Relaxed surfaces of ScMn6Ge6 (P6/mmm)

Miller indices refer to the conventional cell with roughly a = 5.2 Å, c = 8.1 Å. A slab's termination, or an adsorbate's site, needn't be the most stable one. Unless it was free, the lattice is the bulk crystal's, which may come from another functional.

A (0001) slab (12 Ge, 12 Mn and 2 Sc atoms, net moment 2.4 μB), relaxed in r2SCAN with the first 10 atoms held:
26
Lattice="5.1246 0 0 -2.5623 4.438 0 0 0 29.7687" pbc="T T F"
Mn 2.562 0 13.516
Mn -1.281 2.219 13.516
Mn 1.281 2.219 13.516
Ge 0 0 14.233
Ge 2.562 1.479 15.536
Ge 0 2.959 15.536
Ge 0 0 16.839
Mn 2.562 0 17.556
Mn -1.281 2.219 17.556
Mn 1.281 2.219 17.556
Ge 2.562 1.479 7.325
Ge 0 2.959 7.325
Ge 0 0 8.886
Mn 2.562 0 9.434
Mn -1.281 2.219 9.434
Mn 1.281 2.219 9.434
Ge 2.562 1.479 11.476
Ge 0 2.959 11.476
Sc 0 0 11.567
Sc 0 0 19.543
Ge 2.562 1.479 19.575
Ge 0 2.959 19.575
Mn 2.562 0 21.657
Mn -1.281 2.219 21.657
Mn 1.281 2.219 21.657
Ge 0 0 22.331

A (0001) slab (24 Ge, 24 Mn and 4 Sc atoms, net moment 3.9 μB), relaxed in r2SCAN:
52
Lattice="5.1246 0 0 0 8.876 0 0 0 31.0719" pbc="T T F"
Ge 0 5.96 7.385
Ge 2.562 7.354 7.385
Ge 0 0.024 8.83
Ge 2.562 4.414 8.83
Mn 1.281 2.219 9.365
Mn 3.843 2.219 9.365
Mn 0 4.457 9.419
Mn 2.562 8.857 9.419
Mn 1.281 6.657 9.479
Mn 3.843 6.657 9.479
Ge 2.562 1.466 11.467
Ge 0 2.972 11.467
Ge 0 5.917 11.499
Ge 2.562 7.397 11.499
Sc 0 0 11.56
Sc 2.562 4.438 11.56
Mn 1.281 2.219 13.485
Mn 3.843 2.219 13.485
Mn 0 4.441 13.509
Mn 1.281 6.657 13.524
Mn 3.843 6.657 13.524
Mn 2.562 8.873 13.509
Ge 2.562 4.442 14.249
Ge 0 8.872 14.249
Ge 2.562 1.479 15.524
Ge 0 2.959 15.524
Ge 0 5.917 15.548
Ge 2.562 7.397 15.548
Ge 0 0.004 16.823
Ge 2.562 4.434 16.823
Mn 1.281 2.219 17.548
Mn 3.843 2.219 17.548
Mn 2.562 0.003 17.563
Mn 0 4.435 17.563
Mn 1.281 6.657 17.586
Mn 3.843 6.657 17.586
Sc 0 0 19.512
Sc 2.562 4.438 19.512
Ge 2.562 1.479 19.573
Ge 0 2.959 19.573
Ge 0 5.904 19.605
Ge 2.562 7.41 19.605
Mn 1.281 2.219 21.593
Mn 3.843 2.219 21.593
Mn 2.562 0.019 21.653
Mn 0 4.419 21.653
Mn 1.281 6.657 21.707
Mn 3.843 6.657 21.707
Ge 2.562 4.462 22.242
Ge 0 8.852 22.242
Ge 2.562 1.522 23.687
Ge 0 2.916 23.687

A (10-10) slab (36 Ge, 36 Mn and 6 Sc atoms), relaxed in r2SCAN with the first 26 atoms held:
78
Lattice="5.1246 0 0 0 16.1719 0 0 0 26.7347" pbc="T T F"
Sc 2.562 0 11.888
Mn 0 2.023 11.888
Ge 2.562 2.74 11.888
Ge 2.562 5.346 11.888
Mn 0 6.063 11.888
Sc 2.562 8.086 11.888
Mn 0 10.109 11.888
Ge 2.562 10.826 11.888
Ge 2.562 13.432 11.888
Mn 0 14.149 11.888
Ge 0 0 13.367
Ge 0 4.043 13.367
Ge 0 8.086 13.367
Ge 0 12.129 13.367
Mn 1.281 2.023 14.107
Mn 3.843 2.023 14.107
Mn 1.281 6.063 14.107
Mn 3.843 6.063 14.107
Mn 1.281 10.109 14.107
Mn 3.843 10.109 14.107
Mn 1.281 14.149 14.107
Mn 3.843 14.149 14.107
Ge 2.562 0 14.847
Ge 2.562 4.043 14.847
Ge 2.562 8.086 14.847
Ge 2.562 12.129 14.847
Mn 2.562 1.986 7.276
Mn 2.562 6.1 7.276
Mn 2.562 10.072 7.276
Mn 2.562 14.186 7.276
Ge 0 2.736 7.435
Ge 0 5.35 7.435
Ge 0 10.822 7.435
Ge 0 13.436 7.435
Sc 0 0 7.602
Sc 0 8.086 7.602
Ge 2.562 0 8.856
Ge 2.562 8.086 8.856
Ge 2.562 4.043 8.951
Ge 2.562 12.129 8.951
Mn 1.283 2.006 9.681
Mn 3.842 2.006 9.681
Mn 1.283 6.08 9.681
Mn 3.842 6.08 9.681
Mn 1.283 10.092 9.681
Mn 3.842 10.092 9.681
Mn 1.283 14.166 9.681
Mn 3.842 14.166 9.681
Ge 0 4.043 10.34
Ge 0 12.129 10.34
Ge 0 0 10.451
Ge 0 8.086 10.451
Sc 0 0 16.329
Mn 2.562 2.035 16.339
Ge 0 2.752 16.289
Ge 0 5.334 16.289
Mn 2.562 6.051 16.339
Sc 0 8.086 16.329
Mn 2.562 10.121 16.339
Ge 0 10.838 16.289
Ge 0 13.42 16.289
Mn 2.562 14.137 16.339
Ge 2.562 0 17.916
Ge 2.562 4.043 17.94
Ge 2.562 8.086 17.916
Ge 2.562 12.129 17.94
Mn 1.229 2.021 18.591
Mn 3.895 2.021 18.591
Mn 1.229 6.065 18.591
Mn 3.895 6.065 18.591
Mn 1.229 10.107 18.591
Mn 3.895 10.107 18.591
Mn 1.229 14.151 18.591
Mn 3.895 14.151 18.591
Ge 0 0 19.327
Ge 0 4.043 19.3
Ge 0 8.086 19.327
Ge 0 12.129 19.3

A (10-11) slab (36 Ge, 36 Mn and 6 Sc atoms), relaxed in r2SCAN:
78
Lattice="5.1246 0 0 0 18.4476 0 0 0 25.3175" pbc="T T F"
Ge 2.562 0.712 7.386
Ge 0 9.936 7.386
Ge 2.562 6.758 7.516
Ge 0 15.982 7.516
Mn 0 7.458 7.55
Mn 2.562 16.682 7.55
Mn 1.265 2.822 7.692
Mn 3.86 2.822 7.692
Mn 1.298 12.046 7.692
Mn 3.827 12.046 7.692
Ge 0 4.999 7.992
Ge 2.562 14.222 7.992
Sc 0 0.035 8.698
Sc 2.562 9.259 8.698
Ge 2.562 4.315 9.335
Ge 0 13.539 9.335
Mn 1.262 6.397 9.73
Mn 3.862 6.397 9.73
Mn 1.3 15.621 9.73
Mn 3.824 15.621 9.73
Mn 2.562 1.804 9.783
Mn 0 11.028 9.783
Ge 0 8.549 9.995
Ge 2.562 17.773 9.995
Ge 0 2.373 10.113
Ge 2.562 11.597 10.113
Ge 0 4.682 11.316
Ge 2.562 7.799 11.341
Ge 2.562 13.906 11.316
Ge 0 17.023 11.341
Mn 1.286 0.675 11.71
Mn 3.838 0.675 11.71
Mn 2.562 5.319 11.667
Mn 1.276 9.899 11.71
Mn 3.848 9.899 11.71
Mn 0 14.543 11.667
Ge 2.562 2.824 12.046
Ge 0 12.048 12.046
Sc 0 7.088 12.659
Sc 2.562 16.312 12.659
Ge 0 2.129 13.271
Ge 2.562 11.353 13.271
Mn 1.276 4.278 13.608
Mn 3.848 4.278 13.608
Mn 1.286 13.502 13.608
Mn 3.838 13.502 13.608
Mn 2.562 8.858 13.651
Mn 0 18.082 13.651
Ge 2.562 0.271 14.001
Ge 2.562 6.378 13.976
Ge 0 9.495 14.001
Ge 0 15.602 13.976
Ge 2.562 2.58 15.204
Ge 0 11.804 15.204
Ge 0 5.628 15.323
Ge 2.562 14.852 15.323
Mn 0 3.149 15.534
Mn 2.562 12.373 15.534
Mn 1.262 7.78 15.588
Mn 3.862 7.78 15.588
Mn 1.3 17.003 15.588
Mn 3.824 17.003 15.588
Ge 0 0.638 15.982
Ge 2.562 9.862 15.982
Sc 2.562 4.918 16.62
Sc 0 14.142 16.62
Ge 0 9.178 17.325
Ge 2.562 18.402 17.325
Mn 1.298 2.131 17.626
Mn 3.827 2.131 17.626
Mn 1.265 11.355 17.626
Mn 3.86 11.355 17.626
Mn 0 6.719 17.767
Ge 2.562 7.419 17.802
Mn 2.562 15.943 17.767
Ge 0 16.642 17.802
Ge 0 4.241 17.932
Ge 2.562 13.465 17.932

A (20-21) slab (36 Ge, 36 Mn and 6 Sc atoms, net moment 0.1 μB), relaxed in r2SCAN with the first 28 atoms held:
78
Lattice="5.1246 0 0 2.5623 16.7698 0 0 0 27.3827" pbc="T T F"
Ge 5.125 10.914 11.373
Sc 2.562 6.623 11.73
Ge 5.125 2.333 12.086
Mn 1.281 0.189 12.265
Mn 3.843 0.189 12.265
Mn 5.125 8.574 12.265
Ge 5.125 14.812 12.443
Ge 2.562 9.265 12.455
Ge 2.562 11.779 13.145
Ge 5.125 6.232 13.156
Mn 1.281 4.085 13.334
Mn 3.843 4.085 13.334
Mn 5.125 12.47 13.334
Ge 2.562 1.941 13.513
Sc 2.562 14.421 13.87
Ge 5.125 10.131 14.226
Mn 1.281 7.987 14.405
Mn 3.843 7.987 14.405
Mn 5.125 16.372 14.405
Ge 5.125 0.293 14.595
Ge 2.562 5.84 14.583
Ge 5.125 2.807 15.284
Ge 5.125 14.029 15.296
Mn 2.562 3.498 15.474
Mn 3.843 11.883 15.474
Mn 6.406 11.883 15.474
Ge 2.562 9.739 15.653
Sc 5.125 5.449 16.01
Sc 5.125 7.849 7.707
Ge 2.562 3.497 7.772
Mn 1.307 1.328 7.901
Mn 3.817 1.328 7.901
Mn 2.562 9.825 7.888
Ge 2.562 15.987 8.076
Ge 5.125 10.473 8.181
Ge 2.562 7.446 8.647
Mn 2.562 13.63 8.882
Mn 1.309 5.297 8.992
Mn 3.816 5.297 8.992
Ge 5.125 12.897 8.968
Ge 5.125 3.172 9.061
Sc 5.125 15.585 9.469
Ge 2.562 11.31 9.976
Mn 5.125 0.843 10.137
Mn 3.836 9.129 10.15
Mn 6.413 9.129 10.15
Ge 2.562 1.449 10.338
Ge 5.125 6.989 10.354
Ge 2.562 3.961 11.006
Ge 2.562 15.229 10.954
Mn 5.125 4.646 11.182
Mn 3.836 13.073 11.218
Mn 6.413 13.073 11.218
Ge 2.562 1.123 16.412
Mn 3.836 15.749 16.522
Mn 6.413 15.749 16.522
Mn 2.562 7.408 16.574
Ge 5.125 8.121 16.723
Ge 2.562 13.609 16.801
Ge 5.125 10.647 17.405
Mn 1.268 2.902 17.585
Mn 3.856 2.902 17.585
Ge 2.562 5.027 17.579
Mn 2.562 11.237 17.597
Ge 5.125 0.746 17.744
Sc 5.125 13.302 18.268
Ge 2.562 8.941 18.678
Mn 1.229 6.823 18.773
Mn 3.896 6.823 18.773
Ge 5.125 16.02 18.797
Ge 5.125 4.62 18.912
Mn 2.562 15.253 18.888
Ge 2.562 1.788 19.546
Ge 2.562 12.897 19.654
Mn 3.867 10.792 19.845
Mn 6.382 10.792 19.845
Mn 5.125 2.165 19.9
Ge 5.125 8.635 19.994
